Relaxed structures from a DFT study of an adlayer of Cp on Si-terminated tetragonal MoSi2(112)

They can include metastable forms and reference structures, such as a clean host or a free molecule. Learned potentials proposed many of the starting structures, and made any amorphous part.

A slab (C45H45Mo32Si80), relaxed in rev-vdW-DF2 with the first 64 atoms held:
202
Lattice="12.8556 0 0 -0.0108 12.8556 0 0 0 27.5" pbc="T T F"
Si 0.033 0.033 6
Si 6.461 0.033 6
Si 3.244 3.247 6
Si 9.672 3.247 6
Si 0.028 6.461 6
Si 6.456 6.461 6
Si 3.239 9.675 6
Si 9.667 9.675 6
Si 4.03 0.817 6.673
Si 10.458 0.817 6.673
Si 0.814 4.031 6.673
Si 7.242 4.031 6.673
Si 4.025 7.245 6.673
Si 10.453 7.245 6.673
Si 0.808 10.459 6.673
Si 7.236 10.459 6.673
Mo 1.63 1.631 7.321
Mo 8.058 1.631 7.321
Mo 4.841 4.845 7.321
Mo 11.269 4.845 7.321
Mo 1.624 8.059 7.321
Mo 8.052 8.059 7.321
Mo 4.836 11.273 7.321
Mo 11.263 11.273 7.321
Si 5.657 2.445 7.968
Si 12.085 2.445 7.968
Si 2.44 5.659 7.968
Si 8.868 5.659 7.968
Si 5.652 8.873 7.968
Si 12.079 8.873 7.968
Si 2.435 12.087 7.968
Si 8.863 12.087 7.968
Si 0.015 0.015 8.641
Si 6.443 0.015 8.641
Si 3.226 3.229 8.641
Si 9.654 3.229 8.641
Si 0.01 6.443 8.641
Si 6.438 6.443 8.641
Si 3.221 9.657 8.641
Si 9.649 9.657 8.641
Mo 4.042 0.829 9.289
Mo 10.47 0.829 9.289
Mo 0.826 4.043 9.289
Mo 7.253 4.043 9.289
Mo 4.037 7.257 9.289
Mo 10.465 7.257 9.289
Mo 0.82 10.471 9.289
Mo 7.248 10.471 9.289
Si 1.642 1.643 9.937
Si 8.069 1.643 9.937
Si 4.853 4.857 9.937
Si 11.281 4.857 9.937
Si 1.636 8.071 9.937
Si 8.064 8.071 9.937
Si 4.847 11.285 9.937
Si 11.275 11.285 9.937
Si 5.639 2.427 10.609
Si 12.066 2.427 10.609
Si 2.422 5.641 10.609
Si 8.85 5.641 10.609
Si 5.633 8.855 10.609
Si 12.061 8.855 10.609
Si 2.417 12.069 10.609
Si 8.845 12.069 10.609
Mo 0.018 0.022 11.249
Mo 6.447 0.012 11.24
Mo 0.003 6.448 11.242
Mo 9.654 9.653 11.23
Mo 3.22 3.217 11.287
Mo 9.651 3.227 11.263
Mo 6.429 6.437 11.273
Mo 3.229 9.664 11.267
Si 10.439 0.82 11.877
Si 0.795 4.027 11.875
Si 7.235 4.021 11.898
Si 4.027 7.236 11.875
Si 10.45 7.245 11.862
Si 0.808 10.449 11.886
Si 7.249 10.451 11.886
Si 4.039 0.826 11.998
Si 4.875 11.205 12.544
Si 1.614 1.594 12.68
Si 11.267 4.864 12.73
Si 8.071 8.061 12.745
Si 11.272 11.307 12.718
Si 8.063 1.651 12.755
Si 4.841 4.879 12.764
Si 1.629 8.091 12.759
Mo 12.05 2.42 13.139
Mo 8.855 5.644 13.128
Mo 2.384 5.673 13.102
Mo 5.64 8.834 13.147
Mo 12.046 8.852 13.141
Mo 8.832 12.044 13.132
Mo 5.662 2.453 13.154
Mo 2.415 11.995 13.152
Si 6.494 0.037 13.789
Si 0.073 0.08 13.833
Si 9.699 3.25 13.849
Si 3.073 3.412 13.8
Si 0.035 6.518 13.815
Si 9.745 9.672 13.784
Si 6.484 6.458 13.87
Si 3.267 9.68 13.861
Si 10.464 0.671 14.495
Si 0.55 4.213 14.513
Si 10.453 7.14 14.48
Si 3.891 7.316 14.464
Si 7.484 10.011 14.546
Si 0.53 10.588 14.511
Si 7.349 3.97 14.557
Si 4.34 12.245 14.75
H 4.989 1.98 15.007
C 4.014 2.583 15.249
H 2.483 0.915 15.546
C 3.097 1.674 16.014
H 5.012 4.439 15.982
H 10.958 5.603 16.112
H 7.758 8.294 16.111
C 4.372 3.608 16.248
H 5.754 11.132 16.243
H 11.03 12.02 16.166
H 6.696 0.778 16.328
H 3.685 5.909 16.315
C 10.588 6.636 16.335
H 1.489 7.415 16.301
H 10.124 9.507 16.337
C 10.584 0.164 16.368
H 0.949 2.938 16.4
C 0.48 3.947 16.432
C 3.72 7.012 16.376
C 7.854 9.37 16.381
H 1.528 9.743 16.425
C 0.801 10.592 16.425
H 6.591 2.836 16.497
C 7.313 3.682 16.517
C 5.104 11.984 16.535
H 11.153 3.286 16.573
H 9.177 2.389 16.667
H 8.412 6.063 16.671
H 2.322 12.257 16.667
H 8.43 12.303 16.661
C 2.423 7.571 16.836
C 9.205 9.671 16.896
C 5.958 0.288 16.962
C 11.977 3.815 17.04
C 8.543 3.126 17.146
C 9.316 6.501 17.086
H 12.571 7.426 17.107
C 1.46 11.749 17.074
C 9.291 12.802 17.092
H 12.456 1.19 17.152
H 11.863 9.432 17.22
C 11.435 0.882 17.35
C 3.024 2.108 17.304
H 2.245 5.088 17.315
C 11.52 7.249 17.304
C 1.222 4.768 17.427
H 5.757 7.257 17.373
C 4.69 7.464 17.399
C 12.556 10.249 17.366
C 3.833 3.292 17.457
H 5.89 5.211 17.509
H 5.893 9.559 17.524
C 6.964 9.704 17.526
C 6.784 4.603 17.58
H 3.677 10.783 17.834
C 4.35 11.63 17.761
C 2.618 8.246 18.005
H 2.403 1.671 18.085
C 9.114 10.121 18.174
C 5.7 0.57 18.265
C 11.982 4.399 18.267
C 0.879 11.983 18.28
C 9.428 0.423 18.358
C 8.633 3.563 18.429
H 3.967 3.845 18.386
C 9.503 6.958 18.352
C 4.024 8.168 18.358
C 10.749 1.002 18.518
C 0.424 4.996 18.503
C 10.872 7.418 18.488
C 12.639 11.052 18.46
H 1.851 8.767 18.581
C 7.72 10.148 18.566
C 7.54 4.471 18.698
H 6.169 1.366 18.845
H 9.948 10.415 18.806
C 4.698 12.485 18.761
H 11.136 4.465 18.946
H 1.176 12.744 19.002
H 8.654 0.394 19.125
H 8.75 6.997 19.137
H 9.384 3.256 19.153
H 4.472 8.629 19.238
H 11.989 11.024 19.334
H 11.126 1.472 19.428
H 0.701 5.567 19.389
H 11.306 7.834 19.399
H 7.34 10.477 19.533
H 7.358 4.973 19.649
H 4.313 12.46 19.781

A slab (C45H45Mo32Si80), relaxed in rev-vdW-DF2 with the first 64 atoms held:
202
Lattice="12.8556 0 0 -0.0108 12.8556 0 0 0 27.5" pbc="T T F"
Si 0.033 0.033 6
Si 6.461 0.033 6
Si 3.244 3.247 6
Si 9.672 3.247 6
Si 0.028 6.461 6
Si 6.456 6.461 6
Si 3.239 9.675 6
Si 9.667 9.675 6
Si 4.03 0.817 6.673
Si 10.458 0.817 6.673
Si 0.814 4.031 6.673
Si 7.242 4.031 6.673
Si 4.025 7.245 6.673
Si 10.453 7.245 6.673
Si 0.808 10.459 6.673
Si 7.236 10.459 6.673
Mo 1.63 1.631 7.321
Mo 8.058 1.631 7.321
Mo 4.841 4.845 7.321
Mo 11.269 4.845 7.321
Mo 1.624 8.059 7.321
Mo 8.052 8.059 7.321
Mo 4.836 11.273 7.321
Mo 11.263 11.273 7.321
Si 5.657 2.445 7.968
Si 12.085 2.445 7.968
Si 2.44 5.659 7.968
Si 8.868 5.659 7.968
Si 5.652 8.873 7.968
Si 12.079 8.873 7.968
Si 2.435 12.087 7.968
Si 8.863 12.087 7.968
Si 0.015 0.015 8.641
Si 6.443 0.015 8.641
Si 3.226 3.229 8.641
Si 9.654 3.229 8.641
Si 0.01 6.443 8.641
Si 6.438 6.443 8.641
Si 3.221 9.657 8.641
Si 9.649 9.657 8.641
Mo 4.042 0.829 9.289
Mo 10.47 0.829 9.289
Mo 0.826 4.043 9.289
Mo 7.253 4.043 9.289
Mo 4.037 7.257 9.289
Mo 10.465 7.257 9.289
Mo 0.82 10.471 9.289
Mo 7.248 10.471 9.289
Si 1.642 1.643 9.937
Si 8.069 1.643 9.937
Si 4.853 4.857 9.937
Si 11.281 4.857 9.937
Si 1.636 8.071 9.937
Si 8.064 8.071 9.937
Si 4.847 11.285 9.937
Si 11.275 11.285 9.937
Si 5.639 2.427 10.609
Si 12.066 2.427 10.609
Si 2.422 5.641 10.609
Si 8.85 5.641 10.609
Si 5.633 8.855 10.609
Si 12.061 8.855 10.609
Si 2.417 12.069 10.609
Si 8.845 12.069 10.609
Mo 0.019 0.015 11.239
Mo 6.451 0.006 11.214
Mo 0.003 6.445 11.236
Mo 9.646 9.656 11.243
Mo 3.215 3.221 11.302
Mo 9.646 3.229 11.256
Mo 6.43 6.443 11.26
Mo 3.225 9.658 11.259
Si 4.009 0.84 11.913
Si 10.454 0.816 11.87
Si 0.827 4.008 11.9
Si 7.211 4.036 11.878
Si 4.024 7.218 11.885
Si 10.451 7.237 11.858
Si 0.823 10.447 11.873
Si 7.234 10.449 11.861
Si 1.64 1.643 12.716
Si 8.05 1.653 12.732
Si 11.264 4.872 12.746
Si 4.856 11.266 12.713
Si 11.275 11.297 12.714
Si 4.824 4.829 12.77
Si 1.641 8.066 12.771
Si 8.057 8.073 12.762
Mo 5.627 2.4 13.132
Mo 12.037 2.419 13.12
Mo 2.385 5.622 13.141
Mo 8.839 5.639 13.111
Mo 5.624 8.85 13.134
Mo 12.038 8.867 13.117
Mo 2.422 12.043 13.147
Mo 8.851 12.055 13.125
Si 6.541 12.85 13.736
Si 0.068 0.113 13.802
Si 9.678 3.252 13.838
Si 6.454 6.473 13.846
Si 12.844 6.57 13.809
Si 9.685 9.704 13.824
Si 3.24 9.716 13.854
Si 3.421 3.466 14.261
Si 0.563 10.624 14.439
Si 10.426 0.754 14.49
Si 7.33 3.951 14.465
Si 0.391 4.294 14.501
Si 10.282 7.324 14.457
Si 3.827 7.37 14.479
Si 7.279 10.326 14.481
Si 4.323 0.322 14.56
H 2.103 1.03 15.869
H 7.08 0.69 16.055
H 4.401 2.437 16.196
C 3.39 2.892 16.243
H 10.65 5.876 16.235
H 1.281 7.247 16.208
H 7.689 8.831 16.192
H 0.911 9.211 16.197
H 5.122 11.686 16.23
H 10.864 12.1 16.161
H 10.795 3.258 16.301
H 3.528 5.905 16.278
C 10.278 6.927 16.327
C 0.645 10.28 16.32
C 10.724 0.328 16.364
H 6.5 2.858 16.365
C 7.088 3.807 16.368
C 0.056 4.112 16.394
C 3.535 7.01 16.372
C 7.397 9.897 16.357
C 4.94 12.77 16.408
H 0.583 3.133 16.502
H 5.393 5.291 16.471
H 8.059 6.414 16.451
H 0.054 0.849 16.616
C 2.386 1.828 16.555
C 6.236 0.596 16.741
C 11.5 3.895 16.827
C 2.177 7.452 16.791
H 5.183 9.558 16.771
H 11.297 10.013 16.795
C 8.913 6.903 16.915
H 2.732 10.905 16.88
C 6.233 4.845 16.988
H 9.444 10.63 17.018
C 11.92 0.849 17.059
C 6.135 9.923 17.145
C 12.257 10.4 17.119
H 8.606 0.185 17.189
H 12.158 7.817 17.233
C 1.682 10.907 17.159
H 8.953 2.855 17.258
C 11.091 7.651 17.326
C 8.395 10.504 17.265
C 9.628 0.5 17.351
C 8.159 3.585 17.371
C 0.598 5.012 17.441
C 3.403 3.701 17.496
H 1.609 5.38 17.459
H 5.483 7.314 17.515
C 4.406 7.441 17.495
C 4.181 0.041 17.673
H 4.054 4.541 17.697
C 1.951 1.979 17.839
H 3.185 12.493 17.826
C 6.203 1.036 18.03
C 11.307 4.513 18.027
C 2.252 8.019 18.025
C 8.948 7.523 18.126
C 11.568 1.251 18.309
C 6.674 5.091 18.252
C 12.554 10.988 18.308
C 1.116 11.307 18.332
H 1.281 1.301 18.358
C 2.591 3.123 18.423
C 12.51 5.213 18.402
C 10.296 7.991 18.379
C 6.396 10.428 18.381
C 10.148 1.03 18.492
H 6.998 1.577 18.541
C 7.861 4.299 18.49
C 3.635 8.018 18.457
C 7.798 10.794 18.452
C 4.927 0.688 18.608
H 10.383 4.518 18.598
H 1.415 8.413 18.601
H 8.101 7.666 18.798
H 6.223 5.775 18.971
H 12.22 1.693 19.061
H 11.846 11.21 19.107
H 5.669 10.572 19.18
H 1.633 11.765 19.177
H 12.634 5.812 19.303
H 10.612 8.537 19.268
H 8.286 11.242 19.318
H 9.588 1.271 19.397
H 2.456 3.468 19.448
H 8.416 4.29 19.428
H 3.997 8.44 19.395
H 4.615 0.925 19.625

A slab (C45H45Mo32Si80), relaxed in rev-vdW-DF2 with the first 64 atoms held:
202
Lattice="12.8556 0 0 -0.0108 12.8556 0 0 0 27.5" pbc="T T F"
Si 0.033 0.033 6
Si 6.461 0.033 6
Si 3.244 3.247 6
Si 9.672 3.247 6
Si 0.028 6.461 6
Si 6.456 6.461 6
Si 3.239 9.675 6
Si 9.667 9.675 6
Si 4.03 0.817 6.673
Si 10.458 0.817 6.673
Si 0.814 4.031 6.673
Si 7.242 4.031 6.673
Si 4.025 7.245 6.673
Si 10.453 7.245 6.673
Si 0.808 10.459 6.673
Si 7.236 10.459 6.673
Mo 1.63 1.631 7.321
Mo 8.058 1.631 7.321
Mo 4.841 4.845 7.321
Mo 11.269 4.845 7.321
Mo 1.624 8.059 7.321
Mo 8.052 8.059 7.321
Mo 4.836 11.273 7.321
Mo 11.263 11.273 7.321
Si 5.657 2.445 7.968
Si 12.085 2.445 7.968
Si 2.44 5.659 7.968
Si 8.868 5.659 7.968
Si 5.652 8.873 7.968
Si 12.079 8.873 7.968
Si 2.435 12.087 7.968
Si 8.863 12.087 7.968
Si 0.015 0.015 8.641
Si 6.443 0.015 8.641
Si 3.226 3.229 8.641
Si 9.654 3.229 8.641
Si 0.01 6.443 8.641
Si 6.438 6.443 8.641
Si 3.221 9.657 8.641
Si 9.649 9.657 8.641
Mo 4.042 0.829 9.289
Mo 10.47 0.829 9.289
Mo 0.826 4.043 9.289
Mo 7.253 4.043 9.289
Mo 4.037 7.257 9.289
Mo 10.465 7.257 9.289
Mo 0.82 10.471 9.289
Mo 7.248 10.471 9.289
Si 1.642 1.643 9.937
Si 8.069 1.643 9.937
Si 4.853 4.857 9.937
Si 11.281 4.857 9.937
Si 1.636 8.071 9.937
Si 8.064 8.071 9.937
Si 4.847 11.285 9.937
Si 11.275 11.285 9.937
Si 5.639 2.427 10.609
Si 12.066 2.427 10.609
Si 2.422 5.641 10.609
Si 8.85 5.641 10.609
Si 5.633 8.855 10.609
Si 12.061 8.855 10.609
Si 2.417 12.069 10.609
Si 8.845 12.069 10.609
Mo 0.023 0.019 11.242
Mo 6.45 0.01 11.238
Mo 0.001 6.448 11.242
Mo 9.651 9.656 11.231
Mo 3.22 3.217 11.291
Mo 9.648 3.227 11.263
Mo 6.427 6.437 11.274
Mo 3.23 9.663 11.269
Si 10.44 0.824 11.883
Si 0.792 4.028 11.874
Si 7.231 4.021 11.896
Si 4.026 7.232 11.879
Si 10.451 7.239 11.857
Si 0.815 10.449 11.883
Si 7.249 10.453 11.885
Si 4.038 0.826 11.996
Si 4.872 11.208 12.547
Si 1.615 1.595 12.684
Si 8.06 1.655 12.745
Si 11.265 4.864 12.741
Si 8.064 8.061 12.742
Si 11.268 11.301 12.703
Si 4.832 4.871 12.775
Si 1.624 8.088 12.762
Mo 12.053 2.417 13.128
Mo 8.85 5.647 13.124
Mo 2.377 5.67 13.102
Mo 12.04 8.857 13.129
Mo 8.839 12.049 13.143
Mo 5.663 2.447 13.151
Mo 5.638 8.837 13.152
Mo 2.426 11.996 13.166
Si 6.504 0.034 13.774
Si 0.069 0.072 13.803
Si 9.694 3.251 13.85
Si 3.035 3.399 13.814
Si 0.015 6.525 13.82
Si 9.726 9.672 13.777
Si 6.472 6.466 13.871
Si 3.263 9.68 13.866
Si 10.498 0.664 14.523
Si 7.313 4.012 14.545
Si 0.531 4.224 14.52
Si 10.385 7.224 14.464
Si 3.843 7.328 14.47
Si 7.442 10.097 14.531
Si 0.517 10.586 14.493
Si 4.383 12.275 14.774
H 4.936 1.99 15.026
C 3.958 2.568 15.278
H 2.494 0.835 15.648
H 4.934 4.452 15.973
C 3.071 1.649 16.073
H 10.861 5.741 16.15
H 6.861 0.792 16.177
H 7.903 8.483 16.161
H 11.032 12.031 16.227
C 4.308 3.617 16.257
H 3.686 5.904 16.327
C 10.482 6.78 16.324
H 1.303 9.486 16.342
H 10.062 10.049 16.297
H 5.812 11.186 16.305
C 10.9 0.269 16.396
H 0.249 0.846 16.447
H 0.811 2.933 16.445
C 0.384 3.957 16.44
C 3.678 7.008 16.38
H 1.425 7.273 16.358
C 7.844 9.574 16.381
C 0.77 10.467 16.395
H 6.49 2.908 16.479
H 11.029 3.366 16.491
C 7.237 3.731 16.499
H 8.303 6.198 16.628
H 2.597 11.772 16.596
C 5.212 12.083 16.569
H 9.053 2.373 16.663
C 6.136 0.374 16.876
C 2.363 7.504 16.859
C 9.146 10.063 16.884
C 12.153 0.82 16.973
C 11.843 3.904 16.969
C 9.19 6.668 17.046
C 8.443 3.136 17.133
H 12.437 7.622 17.109
C 1.693 11.406 17.061
H 11.664 9.667 17.239
H 5.715 7.357 17.335
C 11.385 7.43 17.294
H 8.868 0.107 17.425
C 3.002 2.108 17.354
C 1.101 4.781 17.449
H 2.145 5.048 17.388
C 4.641 7.519 17.379
C 12.517 10.314 17.377
C 9.905 0.422 17.493
C 3.784 3.315 17.476
H 5.859 5.305 17.471
H 5.885 9.507 17.534
C 6.93 9.78 17.536
C 6.736 4.675 17.551
C 4.538 11.83 17.867
C 2.544 8.203 18.015
H 2.406 1.662 18.149
H 3.874 10.994 18.052
C 5.969 0.749 18.172
C 11.795 4.559 18.159
C 9.015 10.473 18.172
C 11.926 1.194 18.258
C 9.343 7.172 18.299
C 3.958 8.21 18.337
C 1.24 11.681 18.312
C 8.554 3.585 18.41
H 3.915 3.889 18.392
C 0.246 5.106 18.453
C 10.705 7.644 18.452
C 12.83 11.003 18.508
C 10.536 0.938 18.583
H 1.763 8.692 18.6
C 7.633 10.304 18.576
H 6.507 1.554 18.673
C 7.492 4.535 18.669
H 10.91 4.695 18.775
H 9.809 10.872 18.799
C 4.975 12.73 18.787
H 12.659 1.624 18.942
H 1.734 12.319 19.046
H 9.298 3.261 19.133
H 8.571 7.231 19.066
H 4.398 8.705 19.203
H 0.491 5.71 19.327
H 11.11 8.105 19.355
H 12.224 11.054 19.413
H 10.075 1.129 19.552
H 7.33 5.055 19.613
H 7.225 10.568 19.552
H 4.673 12.768 19.834

A slab (C50H50Mo32Si80), relaxed in rev-vdW-DF2 with the first 64 atoms held:
212
Lattice="12.8556 0 0 -0.0108 12.8556 0 0 0 27.5" pbc="T T F"
Si 0.033 0.033 6
Si 6.461 0.033 6
Si 3.244 3.247 6
Si 9.672 3.247 6
Si 0.028 6.461 6
Si 6.456 6.461 6
Si 3.239 9.675 6
Si 9.667 9.675 6
Si 4.03 0.817 6.673
Si 10.458 0.817 6.673
Si 0.814 4.031 6.673
Si 7.242 4.031 6.673
Si 4.025 7.245 6.673
Si 10.453 7.245 6.673
Si 0.808 10.459 6.673
Si 7.236 10.459 6.673
Mo 1.63 1.631 7.321
Mo 8.058 1.631 7.321
Mo 4.841 4.845 7.321
Mo 11.269 4.845 7.321
Mo 1.624 8.059 7.321
Mo 8.052 8.059 7.321
Mo 4.836 11.273 7.321
Mo 11.263 11.273 7.321
Si 5.657 2.445 7.968
Si 12.085 2.445 7.968
Si 2.44 5.659 7.968
Si 8.868 5.659 7.968
Si 5.652 8.873 7.968
Si 12.079 8.873 7.968
Si 2.435 12.087 7.968
Si 8.863 12.087 7.968
Si 0.015 0.015 8.641
Si 6.443 0.015 8.641
Si 3.226 3.229 8.641
Si 9.654 3.229 8.641
Si 0.01 6.443 8.641
Si 6.438 6.443 8.641
Si 3.221 9.657 8.641
Si 9.649 9.657 8.641
Mo 4.042 0.829 9.289
Mo 10.47 0.829 9.289
Mo 0.826 4.043 9.289
Mo 7.253 4.043 9.289
Mo 4.037 7.257 9.289
Mo 10.465 7.257 9.289
Mo 0.82 10.471 9.289
Mo 7.248 10.471 9.289
Si 1.642 1.643 9.937
Si 8.069 1.643 9.937
Si 4.853 4.857 9.937
Si 11.281 4.857 9.937
Si 1.636 8.071 9.937
Si 8.064 8.071 9.937
Si 4.847 11.285 9.937
Si 11.275 11.285 9.937
Si 5.639 2.427 10.609
Si 12.066 2.427 10.609
Si 2.422 5.641 10.609
Si 8.85 5.641 10.609
Si 5.633 8.855 10.609
Si 12.061 8.855 10.609
Si 2.417 12.069 10.609
Si 8.845 12.069 10.609
Mo 0.026 0.014 11.223
Mo 9.653 3.22 11.249
Mo 0.005 6.449 11.222
Mo 9.659 9.671 11.232
Mo 6.45 0.016 11.261
Mo 3.223 3.215 11.291
Mo 6.421 6.421 11.251
Mo 3.223 9.665 11.252
Si 10.446 0.798 11.901
Si 0.802 4.022 11.857
Si 7.239 4.016 11.897
Si 4.03 7.235 11.873
Si 10.4 7.281 11.866
Si 7.298 10.411 11.881
Si 0.77 10.459 11.862
Si 4.028 0.831 11.975
Si 4.872 11.222 12.583
Si 1.616 1.604 12.703
Si 4.859 4.882 12.698
Si 11.274 4.858 12.681
Si 1.612 8.112 12.709
Si 8.091 1.641 12.759
Si 11.203 11.21 12.769
Si 8.191 8.178 13.042
Mo 12.069 2.403 13.109
Mo 8.855 5.617 13.125
Mo 2.381 5.689 13.101
Mo 5.624 8.846 13.118
Mo 2.412 12 13.146
Mo 5.66 2.434 13.164
Mo 12.018 8.825 13.161
Mo 8.822 12.039 13.214
Si 0.078 12.832 13.738
Si 6.486 0.074 13.815
Si 9.779 3.216 13.844
Si 3.097 3.469 13.796
Si 0.091 6.506 13.777
Si 6.515 6.495 13.804
Si 3.276 9.666 13.822
Si 0.532 4.164 14.438
Si 10.592 6.882 14.435
Si 9.691 9.645 14.418
Si 7.049 10.505 14.44
Si 7.521 3.757 14.537
Si 3.869 7.331 14.497
Si 0.833 10.31 14.464
Si 10.737 0.388 14.607
Si 4.221 12.659 14.683
H 5.128 2.172 15.075
C 4.194 2.844 15.232
H 2.525 1.317 15.623
H 5.337 4.67 15.841
H 11.457 5.266 15.865
C 3.135 2.129 16.012
H 1.292 8.757 15.981
C 4.585 3.942 16.127
H 8.121 7.367 16.057
H 0.801 0.068 16.173
H 0.967 2.868 16.226
H 3.713 5.884 16.198
C 10.976 6.19 16.244
H 11.306 11.699 16.221
C 0.385 3.808 16.326
C 1.106 9.8 16.319
C 6.846 10.417 16.332
H 6.675 0.754 16.443
H 8.956 1.669 16.401
H 6.529 2.755 16.449
C 3.923 6.96 16.417
H 10.506 8.487 16.392
C 9.574 9.096 16.403
H 7.447 9.436 16.4
C 7.45 3.372 16.491
C 11.373 12.785 16.465
H 11.254 2.7 16.568
H 4.906 11.591 16.592
C 4.597 12.681 16.586
H 4.982 9.175 16.658
C 12.801 0.228 16.83
H 9.07 5.145 16.833
H 6.159 6.798 16.763
H 12.802 7.418 16.759
C 8.497 8.118 16.752
H 11.783 9.606 16.799
H 3.241 10.246 16.932
C 5.761 0.646 17.022
C 8.52 2.469 16.997
C 11.992 3.364 17.011
H 8.313 11.979 16.99
C 9.895 5.772 17.145
C 11.878 6.974 17.104
C 5.657 9.921 17.06
C 3.017 2.728 17.233
H 1.961 5.214 17.154
C 5.179 6.945 17.208
H 1.821 7.359 17.233
C 12.76 9.84 17.175
C 2.198 10.199 17.223
C 3.932 3.824 17.32
C 1.049 4.664 17.331
C 7.478 11.346 17.267
C 2.885 7.302 17.43
C 10.653 0.193 17.735
C 7.179 4.266 17.66
H 6.417 5.034 17.689
C 9.705 9.874 17.664
H 2.652 12.384 17.722
C 3.647 12.807 17.718
H 10.383 10.705 17.824
H 9.583 0.093 17.875
H 2.309 2.454 18.007
C 0.014 0.584 18.138
C 8.177 8.242 18.089
H 4.048 4.48 18.182
C 5.524 1.151 18.272
C 8.764 2.75 18.308
C 12.018 3.815 18.297
C 10.164 6.229 18.405
C 11.361 7.02 18.373
C 0.256 10.184 18.441
C 5.715 10.389 18.358
C 0.339 4.63 18.491
C 4.882 7.129 18.525
C 1.689 10.398 18.47
C 6.798 11.307 18.468
H 7.479 7.611 18.631
C 8.944 9.295 18.648
C 11.537 0.559 18.701
C 4.242 0.67 18.718
H 0.921 0.824 18.693
C 7.919 3.849 18.721
C 3.461 7.354 18.662
H 6.211 1.77 18.847
H 9.462 2.222 18.951
H 11.27 3.604 19.057
H 11.799 7.55 19.219
H 5.009 10.143 19.15
H 9.545 6.066 19.287
H 12.434 10.308 19.287
H 0.592 5.164 19.408
H 5.588 7.136 19.356
H 2.263 10.681 19.354
H 7.044 11.887 19.357
H 2.937 7.54 19.599
H 11.29 0.808 19.734
H 3.78 0.912 19.677
H 7.877 4.263 19.729
H 8.888 9.636 19.682
